Relaxed surfaces of K2SnPbBr2Cl4 (P1)

Miller indices refer to the conventional cell with roughly a = 7.3 Å, b = 8.1 Å, c = 10.6 Å, alpha = 90.0°, beta = 90.3°, gamma = 87.8°. A slab's termination, or an adsorbate's site, needn't be the most stable one. Unless it was free, the lattice is the bulk crystal's, which may come from another functional.

A (001) slab (4 Br, 8 Cl, 4 K, 2 Pb and 2 Sn atoms), relaxed in r2SCAN+rVV10 with the first 9 atoms held:
20
Lattice="7.2573 0 0 0.3795 8.2543 0 0 0 24.1991" pbc="T T F"
Br 4.938 2.661 9.881
Sn 7.364 4.135 10.48
Pb 4.013 8.211 10.469
Cl 1.31 1.293 11.021
Br 2.554 5.737 11.085
K 3.562 3.319 13.05
Cl 4.625 0.43 13.127
Cl 6.333 4.822 13.063
K 0.604 7.605 13.262
Cl 3.276 7.978 7.792
Cl 0.855 3.675 7.95
K 3.648 4.97 8.071
K 0.044 0.684 8.292
Cl 6.252 6.37 9.538
Cl 1.273 1.973 14.615
Br 2.567 5.685 14.973
Pb 7.359 4.216 15.524
Sn 3.856 0.109 15.645
Cl 6.426 7.174 16.07
Br 4.835 2.622 16.167

A (001) slab (4 Br, 8 Cl, 4 K, 2 Pb and 2 Sn atoms), relaxed in r2SCAN+rVV10 with the first 9 atoms held:
20
Lattice="7.2573 0 0 0.3795 8.2543 0 0 0 24.1306" pbc="T T F"
Br 2.586 5.615 9.902
Sn 3.6 0.068 10.419
Pb 7.301 4.192 10.421
Cl 6.19 7.021 11.048
Br 4.868 2.506 11.149
Cl 3.037 7.993 13.046
K 3.757 4.976 13.075
Cl 0.918 3.668 13.151
K 7 0.73 13.276
Cl 6.529 4.712 7.835
Cl 4.383 0.336 7.853
K 3.802 3.307 8.065
K 7.59 7.6 8.299
Cl 1.275 1.89 9.514
Cl 6.139 6.369 14.638
Br 4.829 2.522 14.939
Sn 7.348 4.237 15.588
Pb 3.372 0.081 15.662
Cl 1.097 1.365 16.034
Br 2.476 5.605 16.057

A (110) slab (8 Br, 16 Cl, 8 K, 4 Pb and 4 Sn atoms), relaxed in r2SCAN+rVV10 with the first 13 atoms held:
40
Lattice="10.5361 0 0 -0.091 10.7439 0 0 0 27.2782" pbc="T T F"
K 2.528 9.437 11.689
Cl 5.776 4.54 12.995
Cl 2.516 6.658 13.066
Cl 9.596 4.08 13.355
Cl 7.85 0.416 13.547
Pb 10.467 1.542 13.898
Sn 5.256 1.582 13.888
Pb 5.198 7.049 13.923
Sn 10.419 6.986 13.99
Cl 2.651 2.527 14.247
Cl 4.252 9.914 14.45
Cl 0.487 9.406 14.858
Cl 7.85 7.343 14.999
Cl 9.571 10.225 7.925
Cl 7.775 6.565 8.074
Sn 5.22 7.238 8.33
Pb 10.462 7.702 8.347
Sn 10.465 2.378 8.416
Cl 2.551 8.323 8.903
Cl 8.092 2.566 9.091
Cl 4.766 4.956 9.147
Cl 0.38 4.749 9.492
K 7.78 10.591 10.47
Br 0.709 1.321 10.817
K 7.917 5.137 10.797
Br 5.749 8.059 10.904
Br 9.859 8.12 11.069
Br 4.793 1.236 11.292
K 2.83 4.055 11.409
K 7.721 4.393 15.843
K 7.898 10.057 16.407
Br 4.625 5.891 16.493
Br 0.452 6.117 16.585
Br 9.882 2.007 16.68
K 2.729 8.605 16.864
K 2.384 3.487 17.05
Br 5.804 2.113 17.39
Cl 5.55 9.158 18.373
Cl 2.544 0.566 18.576
Pb 4.95 0.615 19.513

A (010) slab (8 Br, 16 Cl, 8 K, 4 Pb and 4 Sn atoms), relaxed in r2SCAN+rVV10 with the first 16 atoms held:
40
Lattice="7.2573 0 0 0.0918 10.5357 0 0 0 31.4554" pbc="T T F"
K 4.033 2.618 12.996
Cl 1.481 7.782 13.325
Sn 0.578 5.184 13.821
Pb 0.607 10.509 13.859
Cl 6.804 2.599 14.499
K 4.32 7.852 14.633
Br 3.058 0.487 15.284
Br 3.025 4.574 15.421
Cl 6.732 6.107 16.034
Cl 6.753 9.872 16.686
K 1.075 2.389 17.281
Cl 3.6 7.87 17.65
Pb 4.484 5.18 17.898
Sn 4.543 10.495 17.989
Cl 5.476 2.52 18.361
K 0.685 7.637 18.64
Cl 6.889 5.414 8.548
Cl 6.74 10.145 8.646
Cl 3.625 7.91 9.335
K 0.752 2.571 9.441
Pb 4.413 5.221 9.592
Sn 4.427 10.466 9.587
Cl 5.15 2.553 10.225
K 0.626 7.732 10.347
Cl 2.061 4.595 11.364
Cl 1.824 0.684 11.605
Br 5.371 9.843 12.076
Br 5.447 5.879 12.166
Cl 2.21 4.604 19.696
Cl 2.249 0.847 19.871
Br 5.95 5.755 20.334
Br 6.007 9.863 20.32
Cl 2.063 7.921 21.348
K 4.68 2.513 21.354
Sn 1.265 5.211 22.098
Pb 1.234 0.008 22.171
Cl 0.392 2.722 22.417
K 4.792 7.817 22.54
Br 3.627 4.831 23.361
Br 3.694 0.244 23.518

A (100) slab (8 Br, 16 Cl, 8 K, 4 Pb and 4 Sn atoms), relaxed in r2SCAN+rVV10 with the first 16 atoms held:
40
Lattice="8.263 0 0 0.0354 10.5361 0 0 0 28.9517" pbc="T T F"
Cl 0.159 2.516 11.853
K 3.813 7.779 12.545
K 5.441 2.537 12.712
Pb 0.457 5.197 12.749
Sn 0.567 10.417 12.756
Cl 0.975 7.846 13.741
Br 3.025 0.601 13.918
Br 3.218 4.598 13.922
Cl 7.596 0.489 15.029
Cl 6.958 4.256 15.071
Cl 5.441 7.769 15.245
K 1.349 2.707 16.147
Sn 4.802 5.177 16.283
Pb 4.856 10.388 16.264
K 0.028 7.956 16.646
Cl 4.338 2.573 17.186
Cl 7.448 4.76 8.03
Cl 5.492 7.759 8.118
Cl 7.521 0.393 8.287
Sn 5.114 5.238 8.753
Pb 4.985 10.493 9.012
K 1.264 2.617 9.097
K 0.113 7.981 9.25
Cl 4.361 2.562 9.845
Cl 2.373 9.779 10.41
Cl 1.933 5.765 10.546
Br 6.064 5.758 11.282
Br 6.046 9.85 11.544
Cl 2.072 5.755 17.668
Cl 2.378 9.818 17.816
Br 6.597 5.719 18.571
Br 6.511 9.902 18.599
Cl 0.571 2.518 19.065
K 5.747 2.513 19.827
K 4.343 7.725 19.85
Pb 1.101 5.098 20.063
Sn 1.289 10.437 20.139
Cl 1.386 7.862 20.76
Br 3.702 4.704 21.069
Br 3.679 0.285 21.176

A (112) slab (12 Br, 24 Cl, 12 K, 6 Pb and 6 Sn atoms), relaxed in r2SCAN+rVV10 with the first 20 atoms held:
60
Lattice="10.7442 0 0 -1.3636 15.3738 0 0 0 26.478" pbc="T T F"
Cl 6.876 10.913 11.601
Br 3.455 7.874 11.713
Br 1.409 15.32 11.848
Cl 8.113 2.661 12.098
Cl 0.647 5.036 12.213
K 0.27 1.856 12.749
Cl -0.497 11.911 12.947
Cl 4.889 13.984 13.018
K 5.456 1.659 13.227
Pb 3.192 5.228 13.204
Sn 7.843 12.962 13.238
Sn 8.492 5.159 13.265
Pb 2.376 12.928 13.254
K 6.064 8.664 13.614
K 0.726 8.966 13.605
Cl 6.078 4.96 14.315
Cl 8.842 7.64 14.537
Br 3.618 10.535 14.698
Br 2.658 2.786 14.788
Cl 9.032 14.988 14.877
Br 7.942 11.935 8.065
Br 7.748 4.214 8.179
Cl 2.005 14.124 8.301
Cl 2.252 6.574 8.39
Cl 5.316 8.859 8.497
K 5.08 5.725 9.225
Sn 2.519 8.949 9.328
Sn 3.397 1.041 9.361
Pb 7.773 9.477 9.435
Pb 8.565 1.83 9.467
K -0.442 5.72 9.495
Cl 0.354 2.616 9.633
K 5.232 12.998 9.805
K -0.078 12.5 9.865
Cl 5.841 0.627 9.963
Cl 0.004 8.902 10.351
Cl 2.759 11.497 10.892
Br 8.302 14.605 10.927
Cl 4.082 3.548 11.148
Br 7.396 6.898 11.122
Cl 2.298 6.97 15.331
Br 9.552 3.671 15.466
Br 7.487 11.188 15.568
Cl 2.047 14.458 15.629
Cl 6.582 1.255 16.202
K 4.97 13.377 16.36
Cl 0.434 9.944 16.54
Cl 5.896 7.773 16.77
K -0.328 12.912 16.879
Pb 9.273 0.976 16.978
Pb 8.389 8.637 17.069
Sn 2.908 9.467 17.145
Sn 3.602 1.646 17.195
K 6.807 4.743 17.221
K 1.171 4.922 17.269
Cl 1.161 1.73 18.101
Cl 3.995 4.021 18.096
Cl 2.979 11.788 18.147
Br 7.601 13.915 18.349
Br 9.286 6.321 18.509

A (-112) slab (12 Br, 24 Cl, 12 K, 6 Pb and 6 Sn atoms), relaxed in r2SCAN+rVV10 with the first 20 atoms held:
60
Lattice="11.2452 0 0 -1.4213 14.9168 0 0 0 26.2482" pbc="T T F"
Cl 8.385 11.584 11.542
Cl 0.855 14.112 11.647
Cl 8.278 4.465 11.845
Br 5.179 1.892 12.105
Cl 2.592 7.063 12.086
K 5.323 5.355 12.556
K -0.079 5.258 12.743
Br 10.235 8.381 12.932
Pb 8.069 1.831 13.073
Sn 2.528 1.889 13.133
Sn 1.719 9.357 13.059
Pb 7.364 9.419 13.137
Br 4.558 10.285 13.132
K 3.467 13.359 13.422
K 9.533 13.683 13.445
Br 10.84 2.101 14.076
Cl 6.452 14.085 14.129
Cl 3.074 4.107 14.458
Cl 6.574 7.184 14.706
Cl 0.45 11.73 14.663
Cl 3.061 8.038 7.892
Br -1.148 12.919 8.335
Cl 3.298 0.71 8.364
Cl 7.201 10.453 8.373
Cl 8.788 2.987 8.543
K 6.225 1.304 9.107
K 0.363 1.413 9.232
Br 5.346 4.455 9.298
Pb 1.698 13.106 9.317
Sn 7.997 5.29 9.361
Pb 2.507 5.991 9.409
Sn 7.501 12.782 9.37
Br -0.314 6.391 9.478
K 9.858 9.446 9.681
K 4.585 9.704 9.862
Br 4.514 13.087 10.3
Cl 1.486 10.33 10.468
Cl 6.729 7.689 10.923
Cl 9.389 0.308 11.029
Cl 1.734 3.507 10.986
Cl 7.027 3.559 15.073
Cl 3.378 0.411 15.239
Cl 7.823 10.951 15.404
Cl 2.126 8.201 15.554
Br 10.268 5.75 15.955
K 10.312 9.196 16.25
K 4.953 9.246 16.526
Br 3.804 12.259 16.568
Pb 1.968 5.455 16.661
Sn 6.699 13.412 16.702
Br 9.361 14.281 16.749
K 4.755 2.508 16.916
Sn 7.408 5.952 16.87
Pb 0.999 12.905 17.029
K 9.941 2.531 17.094
Cl 7.359 0.847 17.475
Cl 1.702 3.052 17.823
Br 4.646 5.89 17.805
Cl 7.72 8.24 17.87
Cl 0.508 10.732 18.377

A (11-2) slab (12 Br, 24 Cl, 12 K, 6 Pb and 6 Sn atoms), relaxed in r2SCAN+rVV10 with the first 20 atoms held:
60
Lattice="10.7442 0 0 1.542 15.3082 0 0 0 26.6556" pbc="T T F"
Cl 8.24 8.158 11.617
Br 4.982 11.271 11.819
Br 2.569 3.711 11.877
Cl 8.024 1.032 12.153
Cl 1.607 13.443 12.308
K 0.181 1.728 12.92
K 5.367 2.216 13.09
Sn 4.561 13.721 13.317
Pb 9.838 13.738 13.349
Pb 9.202 6.035 13.366
Sn 3.757 6.101 13.431
K 2.089 10.269 13.448
Cl 6.656 5.057 13.613
Cl 1.343 7.161 13.57
K 7.427 10.295 13.749
Cl 6.965 13.49 14.382
Br 4.818 8.442 14.646
Cl 10.206 11.275 14.719
Br 2.683 0.937 14.878
Cl 10.306 3.979 15.038
Cl 2.843 4.686 8.184
Br 9.313 6.975 8.218
Cl 3.685 12.347 8.349
Br 9.142 14.742 8.446
Cl 6.789 9.899 8.53
Pb 3.133 2.401 9.426
Sn 9.147 9.38 9.434
K 11.669 12.992 9.43
K 6.5 13.115 9.361
Pb 3.997 9.904 9.459
Sn 8.488 1.75 9.609
Cl 0.173 0.853 9.842
Cl 5.708 3.001 9.987
K 6.727 5.87 9.957
K 1.289 6.412 10.14
Cl 1.413 9.785 10.412
Br 9.594 4.308 11.026
Cl 4.211 7.362 10.95
Br 8.885 11.938 11.199
Cl 4.05 0.01 11.282
Cl 3.729 12.127 15.41
Br 9.409 0.132 15.496
Br 8.685 7.835 15.653
Cl 3.369 4.837 15.814
Cl 6.061 2.171 16.25
K 6.325 5.713 16.686
Cl 1.807 9.383 16.697
K 0.94 6.449 16.801
Cl 7.319 11.181 16.99
Sn 9.199 2.791 17.133
K 8.021 14.363 17.129
Pb 4.413 9.728 17.203
Sn 9.774 10.4 17.214
Pb 3.543 2.207 17.283
K 2.569 14.246 17.306
Cl 0.675 2.068 18.157
Br 10.573 12.744 18.342
Cl 4.452 7.381 18.399
Cl 5.347 15.076 18.376
Br 9.147 5.161 18.461

A (-111) slab (12 Br, 24 Cl, 12 K, 6 Pb and 6 Sn atoms), relaxed in r2SCAN+rVV10 with the first 25 atoms held:
60
Lattice="11.2452 0 0 4.8953 11.7636 0 0 0 30.5548" pbc="T T F"
Sn 8.036 5.907 12.367
Pb 13.681 5.941 12.461
Cl 7.172 10.864 12.551
Br 10.874 6.763 12.733
Cl 1.646 3.321 13.233
Br 5.179 1.509 13.847
K 9.784 9.582 13.992
K 4.605 9.882 14.117
Cl 8.278 4.03 14.423
Cl 6.767 7.642 14.647
Pb 8.069 1.142 14.744
Sn 2.528 1.177 14.82
Cl 12.769 10.045 14.894
K 5.323 4.645 15.382
K 11.166 4.494 15.528
Cl 13.837 6.414 15.483
Br 10.84 1.077 15.781
Cl 8.385 10.872 16.414
Br 10.235 7.393 16.707
Cl 3.074 2.855 16.785
Sn 12.965 8.276 17.138
Pb 7.364 8.31 17.232
Cl 7.205 1.47 17.322
Br 4.558 9.133 17.504
Cl 6.574 5.691 18.004
Cl 13.319 8.571 8.2
Br 5.141 10.851 9
K 4.69 7.202 9.31
K 10.809 7.171 9.518
Sn 13.688 10.569 9.832
Cl 13.153 5.208 9.932
Cl 3.47 1.602 9.962
Cl 7.734 7.649 10.045
Pb 8.006 10.714 10.022
K 11.654 2.32 10.624
Cl 8.889 4.179 10.62
K 6.471 2.008 10.933
Br 10.819 10.305 10.935
Cl 14.432 8.767 11.531
Br 5.308 4.999 11.849
Cl 9.339 0.628 12.063
Br 10.143 3.822 18.742
K 9.74 0.187 18.848
K 4.822 0.446 18.937
Cl 13.29 6.237 19.102
Pb 1.917 3.488 19.301
Cl 11.78 9.915 19.481
Cl 1.656 0.481 19.715
Sn 7.476 3.471 19.821
K 10.203 6.946 20.199
Cl 7.541 8.842 20.311
K 4.988 6.74 20.463
Br 4.355 3.442 20.697
Cl 8.334 1.464 21.272
Br 15.169 9.704 21.305
Cl 7.83 5.303 21.511
Sn 6.854 10.773 21.821
Pb 12.41 10.252 22.092
Br 9.474 11.486 22.11
Cl 11.874 7.746 22.566

A (210) slab (16 Br, 32 Cl, 16 K, 8 Pb and 8 Sn atoms), relaxed in r2SCAN+rVV10 with the first 36 atoms held:
80
Lattice="10.5361 0 0 -0.1187 17.7412 0 0 0 29.1575" pbc="T T F"
Cl 7.731 15.626 12.09
Br 5.817 5.836 12.272
Br 9.903 5.989 12.285
K 7.764 8.468 12.337
Cl 7.822 11.547 12.269
Cl 4.224 14.16 12.556
Cl 0.459 13.549 12.784
Sn 5.137 16.626 12.78
Pb 10.349 16.585 12.778
Cl 5.776 1.974 12.862
Cl 9.596 1.424 13.06
K 2.528 7.033 13.161
Br 0.583 9.726 13.278
Br 4.581 9.563 13.355
Cl 2.532 17.41 13.418
Cl 2.516 3.962 13.596
Pb 5.198 4.064 14.531
K 7.928 13.598 14.533
Sn 10.419 3.983 14.576
K 2.684 12.173 14.625
Cl 7.759 8.084 15.466
Cl 7.85 4.005 15.646
Br 5.726 16.036 15.648
K 7.792 0.926 15.714
Br 9.812 16.188 15.661
Cl 4.252 6.618 15.932
Cl 0.487 6.008 16.16
Pb 10.376 9.043 16.154
Sn 5.165 9.084 16.156
Cl 5.685 12.173 16.239
Cl 9.505 11.624 16.436
K 2.437 17.233 16.538
Br 4.609 2.022 16.732
Br 0.611 2.184 16.654
Cl 2.56 9.869 16.794
Cl 2.425 14.162 16.972
Sn 0.093 1.436 8.025
K 8.019 11.008 8.328
Cl 8.231 1.064 8.47
Br 5.646 13.168 8.653
Cl 7.956 5.335 8.883
Br 10.02 13.542 8.885
K 7.576 15.726 9.096
Cl 4.819 3.606 9.417
Sn 5.228 6.078 9.516
Pb 10.461 6.263 9.512
Cl 9.686 8.81 9.666
Br 0.674 17.232 9.729
Cl 5.954 9.319 9.81
K 2.658 14.478 9.764
Cl 0.383 3.127 9.856
Br 4.666 17.085 10.008
Cl 2.721 6.631 10.202
Cl 2.484 11.448 10.31
K 7.801 3.034 10.893
Sn -0.048 11.593 11.13
Pb 5.216 11.599 11.098
K 3 1.917 11.264
K 8.165 6.119 17.874
Pb 5.16 14.223 17.926
Sn 10.277 14.214 18.001
K 2.354 4.977 18.34
Cl 7.722 0.871 18.706
Br 9.92 8.668 19.027
Cl 7.771 14.397 19.002
Cl 5.497 4.869 19.145
K 7.842 11.281 19.118
Cl 0.524 16.44 19.224
Cl 4.297 16.951 19.238
Br 5.872 8.601 19.285
Sn 5.237 1.648 19.397
Pb 10.407 1.769 19.416
Cl 9.94 4.358 19.65
K 2.318 10.054 19.797
Cl 2.556 2.34 19.99
Br 4.647 12.34 20.237
Br 0.304 12.621 20.284
Cl 2.76 7.002 20.722
K 2.599 14.791 20.707
Pb 5.269 6.601 21.074

A (10-1) slab (8 Br, 16 Cl, 8 K, 4 Pb and 4 Sn atoms), relaxed in r2SCAN+rVV10 with the first 16 atoms held:
40
Lattice="8.263 0 0 0.3687 12.7362 0 0 0 27.4397" pbc="T T F"
Br 3.218 10.669 12.051
K 5.441 8.285 12.228
Cl 2.245 4.062 12.251
K 7.923 2.243 12.379
Br 6.026 4.986 13.019
Cl 6.958 11.041 13.19
Sn 4.802 12.488 13.663
Sn 0.531 6.127 13.777
Br 3.025 7.38 14.322
Cl 1.649 0.948 14.461
K 1.349 10.38 14.956
K 3.777 3.838 15.105
Br 6.146 1.585 15.285
Cl 7.596 7.92 15.3
Cl 4.338 10.861 15.887
Cl 0.94 4.574 16.05
Br 2.562 3.756 7.919
Sn 0.268 2.447 8.09
Cl 1.882 9.838 8.517
K 1.241 6.832 9.056
Br 6.343 9.688 9.142
K 4.097 11.904 9.26
Cl 7.593 4.152 9.664
Cl 1.138 0.954 9.912
Cl 4.108 6.627 10.015
Pb 0.309 10.622 10.543
Pb 4.446 4.097 10.694
Cl 5.255 1.086 11.23
Cl 0.307 8.089 11.67
Pb 0.375 1.666 16.762
Pb 4.704 8.233 16.841
Cl 5.495 5.125 17.468
Cl 0.51 11.867 17.504
K 8.303 6.78 18.042
Br 3.342 2.029 18.068
Cl 2.461 8.481 18.14
K 5.854 12.149 18.246
Br 6.218 9.02 19.115
Cl 6.771 2.279 19.35
Sn 4.787 3.779 19.473

A (11-1) slab (12 Br, 24 Cl, 12 K, 6 Pb and 6 Sn atoms), relaxed in r2SCAN+rVV10 with the first 27 atoms held:
60
Lattice="10.7442 0 0 -4.5565 11.8989 0 0 0 31.1282" pbc="T T F"
K 5.367 0.331 12.195
Cl 8.24 6.43 12.717
Br -1.873 10.442 13.475
Cl 6.656 2.852 13.606
Pb 9.202 3.857 13.687
Sn 3.757 3.899 13.77
Br 4.982 9.313 13.912
Cl 1.343 4.857 14.244
Cl -0.438 1.372 14.607
K 2.089 7.838 15.13
Cl 1.607 11.211 15.076
K 7.427 7.766 15.424
Br 4.818 5.723 15.675
Cl 3.379 2.104 15.863
Sn 4.561 11.148 16.119
Pb -0.906 11.155 16.156
Br 8.667 4.729 16.465
Cl -0.538 8.381 16.657
K 6.279 2.515 16.813
K 0.721 2.923 17.132
Cl -3.779 10.587 17.054
Cl 3.594 9.022 17.653
Br 8.782 1.135 18.412
Cl 2.01 5.443 18.543
Pb 4.556 6.449 18.624
Sn -0.889 6.49 18.706
Br 4.893 0.005 18.849
Cl 2.965 4.39 8.404
Cl 0.315 0.524 8.835
Sn 8.649 1.278 8.884
Pb 3.353 1.843 8.854
Br -1.012 6.84 8.955
Cl -0.307 10.787 9.719
Cl 5.826 2.421 9.771
Cl 6.209 8.7 10.144
K 6.747 5.475 10.157
Br 9.342 3.242 10.592
K 1.205 5.28 10.725
Sn -1.406 8.682 10.908
Cl 3.599 11.656 10.896
Pb 3.829 8.666 11.285
Br 2.464 2.182 11.544
Cl 4.096 5.992 11.835
K -4.242 11.721 11.887
Cl 0.954 8.15 12.111
Cl 7.396 7.4 19.133
Cl 5.425 3.704 19.652
K -2.504 10.43 19.906
Cl 1.524 1.973 20.061
K 2.691 10.204 20.381
Br -0.048 8.234 20.719
Cl -1.271 4.635 20.862
Pb 9.737 1.603 21.058
Sn 4.52 1.863 21.265
Br 4.079 7.358 21.311
Cl 5.605 10.884 21.355
K 1.72 5.17 21.566
K 6.738 5.572 21.831
Cl 6.907 1.171 21.974
Br 4.301 3.835 23.191

A (111) slab (12 Br, 24 Cl, 12 K, 6 Pb and 6 Sn atoms), relaxed in r2SCAN+rVV10 with the first 26 atoms held:
60
Lattice="10.7442 0 0 4.7349 11.9412 0 0 0 31.039" pbc="T T F"
Br 2.658 6.193 12.321
Pb 3.739 0.745 12.541
Sn 9.207 0.772 12.516
Cl 5.602 11.624 12.577
Br 9.553 7.405 12.699
Cl 10.395 3.216 13.42
Cl 6.745 4.876 14.081
K 6.824 9.045 14.142
K 12.162 8.761 14.248
Cl 3.468 2.589 14.732
Br 9.717 10.881 14.676
Sn 3.846 5.33 15.038
Pb 9.291 5.375 14.958
Cl 4.197 8.087 15.449
Br 13.606 11.878 15.364
K 6.368 2.035 15.606
K 0.81 2.001 16.122
Cl 12.176 5.477 16.097
Cl 8.329 7.624 16.539
Cl 6.342 10.987 16.9
Br 8.757 3.568 17.24
Sn 9.296 10.089 17.435
Cl 11.7 9 17.496
Pb 14.573 10.062 17.46
Br 4.907 4.78 17.618
Cl 5.749 0.592 18.34
Br 14.177 10.122 7.978
Cl 11.365 7.352 9.246
K 11.602 11.727 9.443
K 6.019 11.524 9.495
Br 9.581 1.64 9.892
Cl 8.178 5.163 10.005
Pb 13.873 8.083 9.955
Sn 8.514 7.679 10.136
Br 3.015 2.498 10.299
Cl 8.869 10.734 10.52
K 11.143 4.475 10.685
Cl 6.071 7.947 11.188
K 5.46 4.595 11.318
Cl 13.035 10.056 11.608
Cl 6.304 1.65 12.109
Cl 1.795 2.405 18.983
K 12.989 6.443 19.039
K 7.301 6.198 19.205
Cl 9.493 0.255 19.498
Sn 9.734 2.883 19.844
Br 4.961 8.369 19.776
Pb 4.406 2.817 20.052
Cl 10.202 5.817 20.237
Br 8.896 9.316 20.353
K 6.449 11.478 20.411
Cl 7.334 3.063 20.774
K 11.532 11.578 21.023
Cl 3.638 5.057 21.369
Cl 12.363 8.61 21.539
Br 4.047 0.953 22.155
Pb 9.973 7.569 22.217
Cl 7.099 6.624 22.319
Sn 4.79 7.76 22.507
Cl 5.756 10.013 23.003

A (01-1) slab (8 Br, 16 Cl, 8 K, 4 Pb and 4 Sn atoms), relaxed in r2SCAN+rVV10 with the first 14 atoms held:
40
Lattice="7.2573 0 0 -0.2877 13.4086 0 0 0 29.5835" pbc="T T F"
Cl 5.973 6.048 12.322
Pb 3.725 4.17 13.22
Pb -0.152 10.856 13.318
Cl 1.402 2.91 13.928
K 3.653 0.063 14.266
Cl 2.841 6.443 14.681
Br 2.39 10.384 14.757
Cl 5.994 8.614 15.153
K -0.074 5.649 15.318
Cl 6.137 12.531 15.439
Br 5.03 2.959 15.709
Sn 0.198 1.577 16.496
Sn 3.784 8.302 16.564
Br 2.646 0.111 17.381
K 3.343 4.752 8.286
Br 2.016 1.806 8.649
Cl 6.215 4.38 8.965
Br 4.438 7.766 9.166
Sn 6.842 6.771 9.948
Sn 3.043 13.257 10.079
K 0.145 2.612 11.141
Br 2.15 5.272 11.127
Cl 0.633 9.097 11.366
Cl 4.427 1.671 11.569
Cl 1.153 13.147 11.828
Br 4.601 11.393 11.858
K 3.505 8.317 12.263
K 0.195 10.614 17.514
Cl 1.194 7.706 17.762
Cl 1.127 3.963 17.931
Br 5.079 6.078 18.165
Cl 4.552 10.074 18.47
Cl 6.197 0.761 18.604
K 4.07 3.07 18.869
Pb 0.187 5.838 19.648
Pb 3.435 12.422 19.802
Cl 0.986 11.6 20.406
Cl 6.231 3.831 21.025
Cl 3.304 1.316 21.243
K 0.293 1.102 21.289

A (01-2) slab (12 Br, 24 Cl, 12 K, 6 Pb and 6 Sn atoms), relaxed in r2SCAN+rVV10 with the first 22 atoms held:
60
Lattice="7.2573 0 0 -0.6672 19.6175 0 0 0 28.6478" pbc="T T F"
Cl 5.902 0.748 12.002
Br 2.299 2.55 12.213
K 3.274 5.626 12.77
Cl 5.593 11.917 12.915
Cl 0.343 15.101 12.86
Pb 3.346 9.848 13.141
Sn 3.025 19.605 13.231
Cl 1.022 8.425 13.393
Cl 6.045 4.351 13.566
K 3.182 14.039 13.626
Br 4.293 17.157 13.924
K 0.316 1.896 14.892
Cl 0.684 18.524 14.927
Br 4.65 7.883 15.089
Cl 2.461 11.51 15.271
Sn -0.181 6.318 15.375
Pb -0.532 16.126 15.444
Cl 4.717 1.058 15.586
K 6.804 10.55 15.61
Br 2.266 4.642 15.726
Cl 5.614 13.403 16.435
Br 2.011 15.204 16.646
Br 1.671 9.154 8.067
K 2.919 12.155 8.426
Cl 0.806 14.409 8.568
Cl 4.801 18.392 8.568
Cl 0.652 2.001 8.696
Sn 3.007 6.848 8.703
Pb 2.718 16.733 8.691
Cl 5.767 11.366 9.146
K 3.634 1.301 9.331
Br 4.532 4.38 9.666
Cl 1.103 6.077 10.246
Br 4.1 14.963 10.357
K -0.226 9.023 10.652
Sn 6.695 13.22 10.732
Cl 1.883 18.252 10.726
Pb 7.071 3.352 10.793
Cl 4.077 7.978 10.772
K 6.213 17.467 11.208
Br 1.81 11.68 11.367
Cl 5.887 4.769 17.223
K 3.005 18.26 17.207
Cl 0.712 8.136 17.532
Pb 3.669 2.874 17.771
Sn 3.396 12.749 17.883
Cl 1.466 0.874 18.056
K 3.626 6.949 18.099
Cl 5.912 17.455 18.109
Br 4.708 10.052 18.481
Cl 0.847 11.756 18.899
K -0.169 14.599 19.184
Br 5.256 1.426 19.667
Cl 2.691 4.49 19.711
Pb -0.227 9.265 19.805
Cl 4.168 14.038 19.929
Sn -0.26 18.985 19.876
Br 1.8 17.282 20.044
K 6.936 4.238 20.076
Cl 5.702 6.965 20.442

A (101) slab (8 Br, 16 Cl, 8 K, 4 Pb and 4 Sn atoms), relaxed in r2SCAN+rVV10 with the first 14 atoms held:
40
Lattice="8.263 0 0 -0.2979 12.8422 0 0 0 26.8914" pbc="T T F"
Pb 4.19 8.712 11.431
Pb 0.124 2.266 11.546
Cl 1.947 7.258 12.026
Br 2.885 1.11 12.177
K 3.479 4.513 12.836
Cl 6.625 0.179 12.932
K 0.717 11.135 12.946
Br 5.728 6.871 13.164
Cl 3.707 10.438 13.728
Cl 0.642 3.893 13.861
Sn 4.469 0.254 14.453
Sn 0.233 6.571 14.499
Cl 5.108 2.98 15.058
Cl -0.139 9.256 15.241
Cl 3.462 1.658 8.126
Cl 0.778 7.953 8.105
Sn 3.813 4.083 8.496
Sn 0.159 10.317 8.479
Cl 4.678 6.928 9.435
Cl 8.192 0.464 9.577
Br 2.412 10.758 9.93
K 5.207 0.081 10.046
Cl 1.755 4.194 10.099
K 7.616 6.519 10.343
Br 5.698 3.529 10.504
Cl 7.105 9.787 10.635
Br 2.756 6.448 15.844
Cl 1.492 12.731 15.896
K 5.009 8.853 16.098
K 8.078 2.275 16.343
Cl 7.328 5.566 16.65
Br 5.834 12.096 16.676
Pb 4.626 4.356 17.353
Pb 0.125 10.654 17.558
Cl 2.284 3.199 18.121
K 3.64 0.32 18.399
Br 2.701 9.652 18.454
K 1.07 6.694 18.636
Cl 6.96 8.64 18.672
Br 6.042 2.5 18.937
